Relaxed crystal structures

LuCu2Si2 (I4/mmm), relaxed in PBE:
{"group": "I4/mmm", "cell": {"a": 3.917, "c": 10.01}, "sites": [["Lu", "2a", 0, 0, 0], ["Cu", "4d", 0, 0.5, 0.25], ["Si", "4e", 0, 0, 0.384]]}
